Relaxed structures: Pm-3m HoHg(100) on Pm-3n Nb3Pt(100)

2 cells of HoHg(100) on 1 of Nb3Pt(100), with [01-1] along [010]; the film is strained by −0.3% and −0.3% in the plane and +0.5% along its normal. The learned potential PET-MAD placed the film on the substrate, for up to three pairs of terminations. DFT then relaxed up to 6 Å on each side of the interface, with the rest of the substrate held and the rest of the film rigid, and the same atoms of each slab alone.

The interface (8 Hg, 8 Ho, 15 Nb and 5 Pt atoms), relaxed in r2SCAN+rVV10:
36
Lattice="5.1591 0 0 0 5.1591 0 0 0 40.32" pbc="T T F"
Nb 5.145 2.563 6.83
Pt 5.155 5.148 7.928
Nb 2.571 1.307 8.038
Nb 2.576 3.851 8.032
Nb 0.001 2.571 9.256
Nb 1.292 5.154 10.494
Nb 3.872 5.157 10.498
Pt 2.583 2.578 10.551
Nb 0.005 2.58 11.846
Pt 0 0 13.095
Nb 2.58 1.29 13.095
Nb 2.58 3.869 13.095
Nb 0.002 2.579 14.431
Pt 2.582 2.579 15.591
Nb 3.878 0 15.697
Nb 1.287 5.158 15.695
Nb 0.004 2.579 17.027
Nb 2.586 1.29 18.067
Nb 2.586 3.87 18.066
Pt 0.009 0 18.449
Ho 0.014 2.579 20.069
Ho 2.6 5.154 20.795
Hg 0.021 0.03 22.423
Hg 2.598 2.577 22.401
Ho 0.02 2.6 24.107
Ho 2.6 0.011 24.248
Hg 0.021 0.015 25.996
Hg 2.6 2.595 25.996
Ho 2.6 0.015 27.835
Ho 0.021 2.595 27.835
Hg 0.022 0.021 29.723
Hg 2.601 2.601 29.723
Ho 2.601 0.01 31.612
Ho 0.021 2.589 31.612
Hg 0.018 0.009 33.304
Hg 2.598 2.588 33.304

The slab of Pm-3n Nb3Pt(100) alone (15 Nb and 5 Pt atoms), relaxed in r2SCAN+rVV10:
20
Lattice="5.1591 0 0 0 5.1591 0 0 0 25.6" pbc="T T F"
Nb 5.145 2.563 7.16
Pt 5.155 5.148 8.258
Nb 2.571 1.307 8.367
Nb 2.576 3.851 8.361
Nb 0.001 2.571 9.586
Nb 1.292 5.154 10.823
Nb 3.872 5.157 10.828
Pt 2.583 2.578 10.881
Nb 0.005 2.58 12.175
Pt 0 0 13.425
Nb 2.58 1.29 13.425
Nb 2.58 3.869 13.425
Nb 0.002 2.579 14.779
Nb 3.855 5.158 15.95
Pt 2.582 2.578 16.016
Nb 1.307 5.158 15.95
Nb 0.001 2.577 17.472
Pt 5.156 5.157 18.358
Nb 2.578 1.292 18.489
Nb 2.577 3.87 18.488

The strained slab of Pm-3m HoHg(100) alone (8 Hg and 8 Ho atoms), relaxed in r2SCAN+rVV10:
16
Lattice="5.1591 0 0 0 5.1591 0 0 0 25.92" pbc="T T F"
Ho 2.613 0.021 6.766
Ho 0.033 2.601 6.766
Hg 0.033 0.021 8.344
Hg 2.613 2.601 8.345
Ho 2.612 0.021 10.312
Ho 0.032 2.601 10.312
Hg 0.032 0.021 12.089
Hg 2.611 2.601 12.089
Ho 2.611 0.021 13.928
Ho 0.032 2.601 13.928
Hg 0.033 0.028 15.817
Hg 2.613 2.607 15.817
Ho 2.612 0.016 17.705
Ho 0.033 2.595 17.705
Hg 0.03 0.015 19.398
Hg 2.609 2.594 19.398

The interface (8 Hg, 8 Ho, 15 Nb and 5 Pt atoms), relaxed in r2SCAN+rVV10:
36
Lattice="5.1591 0 0 0 5.1591 0 0 0 40.32" pbc="T T F"
Nb 1.264 0.015 7.169
Nb 3.894 0.017 7.171
Pt 2.569 2.593 7.221
Nb 5.152 2.59 8.171
Nb 2.575 1.294 9.648
Nb 2.574 3.88 9.647
Pt 5.157 0.004 9.653
Nb 5.155 2.582 10.833
Nb 1.29 0 12.18
Nb 3.869 0 12.18
Pt 2.58 2.58 12.18
Nb 5.158 2.581 13.441
Nb 2.577 1.282 14.739
Nb 2.578 3.878 14.739
Pt 5.157 0.001 14.797
Nb 5.157 2.58 15.995
Pt 2.574 2.58 17.168
Nb 1.276 0 17.441
Nb 3.873 0 17.434
Nb 5.15 2.581 18.525
Ho 2.566 2.581 19.994
Ho 5.141 0.001 20.369
Hg 5.144 2.58 21.998
Hg 2.559 0.001 22.161
Ho 2.56 2.581 23.865
Ho 5.139 0.001 23.955
Hg 2.559 0.001 25.737
Hg 5.138 2.581 25.737
Ho 5.138 0.001 27.576
Ho 2.559 2.581 27.576
Hg 2.56 0.007 29.465
Hg 5.14 2.587 29.465
Ho 2.559 2.575 31.353
Ho 5.139 5.155 31.353
Hg 5.136 2.574 33.046
Hg 2.557 5.154 33.046

The slab of Pm-3n Nb3Pt(100) alone (15 Nb and 5 Pt atoms), relaxed in r2SCAN+rVV10:
20
Lattice="5.1591 0 0 0 5.1591 0 0 0 25.6" pbc="T T F"
Nb 1.264 0.015 7.171
Nb 3.894 0.017 7.172
Pt 2.569 2.593 7.223
Nb 5.152 2.59 8.173
Nb 2.575 1.294 9.65
Nb 2.574 3.88 9.649
Pt 5.157 0.004 9.654
Nb 5.155 2.582 10.834
Nb 1.29 0 12.181
Nb 3.869 0 12.181
Pt 2.58 2.58 12.181
Nb 0 2.58 13.416
Pt 0 0.001 14.703
Nb 2.579 1.284 14.795
Nb 2.579 3.877 14.795
Nb 5.158 2.58 16.015
Nb 1.26 0 17.275
Nb 3.9 0 17.276
Pt 2.578 2.58 17.422
Nb 5.156 2.58 18.465

The interface (8 Hg, 8 Ho, 15 Nb and 5 Pt atoms), relaxed in r2SCAN+rVV10:
36
Lattice="5.1591 0 0 0 5.1591 0 0 0 40.32" pbc="T T F"
Nb 1.264 0.015 7.344
Nb 3.894 0.017 7.346
Pt 2.569 2.593 7.396
Nb 5.152 2.59 8.346
Pt 5.157 0.004 9.828
Nb 2.575 1.294 9.823
Nb 2.574 3.88 9.822
Nb 5.155 2.582 11.008
Nb 1.29 0 12.355
Nb 3.869 0 12.355
Pt 2.58 2.58 12.355
Nb 0.002 2.59 13.607
Pt 0.002 0.008 14.928
Nb 2.584 1.295 14.927
Nb 2.584 3.882 14.946
Nb 0.005 2.602 16.206
Pt 2.586 2.567 17.395
Nb 1.28 0.03 17.503
Nb 3.889 0.03 17.514
Nb 0.01 2.711 18.733
Hg 2.591 3.341 20.058
Hg 0.018 0.256 20.18
Ho 2.598 0.617 21.733
Ho 0.016 2.991 21.915
Hg 0.023 0.44 23.675
Hg 2.598 3.121 23.756
Ho 2.6 0.505 25.488
Ho 0.02 3.084 25.488
Hg 0.02 0.505 27.327
Hg 2.6 3.084 27.327
Ho 2.601 0.5 29.184
Ho 0.022 3.08 29.184
Hg 0.019 0.504 31.174
Hg 2.599 3.084 31.174
Ho 2.602 0.498 32.9
Ho 0.023 3.077 32.9

The strained slab of Pm-3m HoHg(100) alone (8 Hg and 8 Ho atoms), relaxed in r2SCAN+rVV10:
16
Lattice="5.1591 0 0 0 5.1591 0 0 0 25.92" pbc="T T F"
Hg 0.04 0.53 6.646
Hg 2.62 3.11 6.646
Ho 2.62 0.53 8.331
Ho 0.04 3.11 8.331
Hg 0.04 0.532 10.211
Hg 2.619 3.111 10.211
Ho 2.62 0.532 11.987
Ho 0.04 3.112 11.987
Hg 0.04 0.532 13.826
Hg 2.62 3.112 13.826
Ho 2.621 0.528 15.684
Ho 0.042 3.107 15.684
Hg 0.039 0.532 17.674
Hg 2.619 3.111 17.674
Ho 2.622 0.525 19.399
Ho 0.043 3.105 19.399
